Relaxed structures from a DFT study of the aqueous cleavage of the Si-N bond of SiF3-N(SiH3)2 (a cluster model of silicon nitride) by water (helped by HF); 3 further explicit waters

They can include metastable forms and fragments. Learned potentials proposed many of the starting structures.

The reactants' complex (4 F, 15 H, 1 N, 4 O and 3 Si atoms, singlet), relaxed in B3LYP-D4 in a continuum of water:
27
pbc="F F F"
F -3.437 0.272 -1.287
Si -1.894 0.088 -1.678
F -1.326 1.568 -1.49
F -1.897 -0.226 -3.233
N -1.215 -1.108 -0.718
Si -1.634 -1.21 1.001
Si -0.154 -2.399 -1.303
O 0.442 2.801 0.519
F 0.842 0.078 -2.563
O 2.108 1.009 -0.746
O 2.379 -0.556 1.449
O 0.875 1.283 2.814
H -0.447 -1.731 1.714
H -2.779 -2.125 1.21
H -1.982 0.149 1.472
H -0.621 -3.633 -0.62
H 1.252 -2.17 -0.911
H -0.296 -2.557 -2.763
H -0.394 2.704 0.033
H 0.612 3.755 0.554
H 2.236 0.354 -0.007
H 1.387 0.467 -1.778
H 1.569 1.729 -0.339
H 1.91 -1.402 1.386
H 1.807 0.014 2.02
H 0.04 0.99 3.209
H 0.617 1.856 2.057

The products' complex (4 F, 15 H, 1 N, 4 O and 3 Si atoms, singlet), relaxed in B3LYP-D4 in a continuum of water:
27
pbc="F F F"
F -2.709 2.572 -0.18
Si -1.516 1.93 0.858
F -0.307 1.325 1.905
F -1.661 3.241 1.827
N 1.289 -0.113 -1.13
Si 2.65 0.525 -2.166
Si 0.017 -1.197 -1.872
O -2.45 0.583 1.184
F 2.18 -1.67 0.918
O -1.834 -1.972 1.976
O -0.374 1.963 -0.369
O 0.599 -1.101 2.567
H 3.396 -0.658 -2.633
H 2.005 1.255 -3.274
H 3.453 1.402 -1.295
H -0.896 -1.564 -0.777
H -0.638 -0.391 -2.918
H 0.741 -2.356 -2.427
H -3.307 0.584 0.73
H 1.696 -0.632 -0.309
H -0.265 -1.574 2.376
H 0.369 -0.159 2.395
H -1.842 -2.525 1.18
H 0.765 0.711 -0.723
H -0.707 2.319 -1.207
H 1.444 -1.425 1.701
H -2.098 -1.072 1.664

An intermediate (4 F, 15 H, 1 N, 4 O and 3 Si atoms, singlet), relaxed in B3LYP-D4 in a continuum of water:
27
pbc="F F F"
F -0.934 0.893 -1.541
Si -0.577 -0.618 -0.917
F -2.183 -0.875 -0.455
F -0.084 -2.055 -0.194
N 1.334 -0.297 -1.427
Si 2.364 -1.79 -1.333
Si 2.123 1.144 -0.652
O -0.199 0.209 0.67
F -0.79 -1.361 -2.402
O -3.837 1.227 0.189
O 0.409 -1.185 2.788
O -1.624 2.211 1.421
H 3.655 -1.421 -1.962
H 1.734 -2.878 -2.1
H 2.593 -2.114 0.085
H 2.626 0.721 0.669
H 3.268 1.484 -1.53
H 1.197 2.283 -0.58
H -0.745 1.026 0.954
H 1.26 -0.069 -2.429
H 0.393 -0.632 3.586
H -3.362 0.412 -0.074
H -4.555 0.927 0.769
H 0.004 -0.353 1.484
H -0.219 -1.903 2.971
H -2.501 1.98 1.019
H -1.35 3.036 0.992

An intermediate (4 F, 15 H, 1 N, 4 O and 3 Si atoms, singlet), relaxed in B3LYP-D4 in a continuum of water:
27
pbc="F F F"
F 2.469 1.24 0.147
Si 0.849 0.879 -0.141
F 0.348 2.308 0.631
F 0.781 0.002 1.314
N 1.506 -0.82 -1.02
Si 2.261 -0.542 -2.641
Si 0.28 -2.153 -1.016
O -1.129 -1.08 2.941
F 0.923 1.644 -1.651
O -0.797 0.356 -0.491
O -2.538 0.338 1.292
O -1.948 2.741 2.04
H 2.897 -1.827 -3.022
H 1.192 -0.232 -3.607
H 3.291 0.505 -2.548
H -0.658 -1.931 -2.131
H 1.053 -3.392 -1.287
H -0.376 -2.279 0.293
H -0.324 -0.844 2.434
H 2.27 -1.124 -0.399
H -2.448 1.288 1.65
H -2.474 3.452 1.642
H -1.833 0.319 0.499
H -2.123 -0.268 1.996
H -1.102 2.727 1.54
H -1.22 -2.041 2.846
H -1.149 0.732 -1.311

An intermediate (4 F, 15 H, 1 N, 4 O and 3 Si atoms, singlet), relaxed in B3LYP-D4 in a continuum of water:
27
pbc="F F F"
F 0.065 -1.747 0.146
Si -0.707 -0.483 -0.581
F -2.153 -1.354 -0.504
F -1.338 0.627 0.463
N -0.803 -0.296 -2.298
Si 0.46 0.571 -3.153
Si -2.183 -0.963 -3.151
O -1.244 0.728 3.264
F 0.779 0.379 -0.52
O 1.795 -1.805 2.343
O 1.953 2.044 1.268
O 1.324 0.554 3.254
H 0.57 1.987 -2.728
H 0.104 0.567 -4.593
H 1.785 -0.08 -3.024
H -2.014 -0.64 -4.589
H -3.466 -0.365 -2.71
H -2.266 -2.439 -3.035
H -1.455 0.653 2.314
H -1.69 -0.024 3.687
H 1.527 2.915 1.283
H 2.719 -1.936 2.076
H 1.276 -1.855 1.516
H 1.516 1.55 0.541
H 1.594 1.2 2.5
H 0.302 0.603 3.315
H 1.55 -0.389 2.917

An intermediate (4 F, 15 H, 1 N, 4 O and 3 Si atoms, singlet), relaxed in B3LYP-D4 in a continuum of water:
27
pbc="F F F"
F 1.377 1.529 -1.069
Si 1.36 1.402 0.554
F 1.345 3.046 0.732
F 2.766 1.27 1.356
N 1.385 -0.537 0.335
Si 2.363 -1.132 -1.079
Si 1.758 -1.447 1.864
O -1.294 0.761 -2.264
F -0.044 1.239 1.34
O -3.055 -0.028 1.143
O -1.223 -1.278 -0.402
O -2.736 2.206 -0.415
H 3.61 -0.347 -1.128
H 1.546 -0.991 -2.296
H 2.657 -2.557 -0.807
H 1.254 -0.667 3.009
H 3.223 -1.621 1.918
H 1.073 -2.751 1.754
H -1.234 -0.046 -1.7
H -0.389 1.108 -2.287
H -2.233 1.766 -1.146
H -3.047 0.814 0.62
H -3.964 -0.359 1.08
H -1.422 -2.211 -0.572
H -1.937 -0.938 0.2
H 0.393 -0.799 0.095
H -3.532 2.566 -0.834

An intermediate (4 F, 15 H, 1 N, 4 O and 3 Si atoms, singlet), relaxed in B3LYP-D4 in a continuum of water:
27
pbc="F F F"
F -2.292 0.507 -2.27
Si -0.783 0.229 -1.617
F -0.352 -0.708 -2.88
F -0.395 1.811 -1.73
N 1.078 -0.055 -0.943
Si 1.589 -1.794 -0.932
Si 2.316 1.02 -1.722
O -3.807 -0.315 0.749
F -2.605 0.094 3.247
O -0.524 -0.684 2.334
O 1.523 1.034 1.769
O -1.332 -0.42 -0.22
H 2.549 -1.951 0.181
H 2.247 -2.053 -2.229
H 0.408 -2.653 -0.741
H 2.044 1.049 -3.171
H 2.246 2.353 -1.1
H 3.635 0.399 -1.462
H -3.54 -0.112 1.67
H -4.349 0.439 0.47
H -1.679 -0.211 2.9
H -0.763 -0.702 1.373
H 0.219 -0.034 2.356
H 1.384 1.99 1.853
H 2.428 0.881 2.084
H -2.309 -0.374 -0.016
H 1.065 0.263 0.048
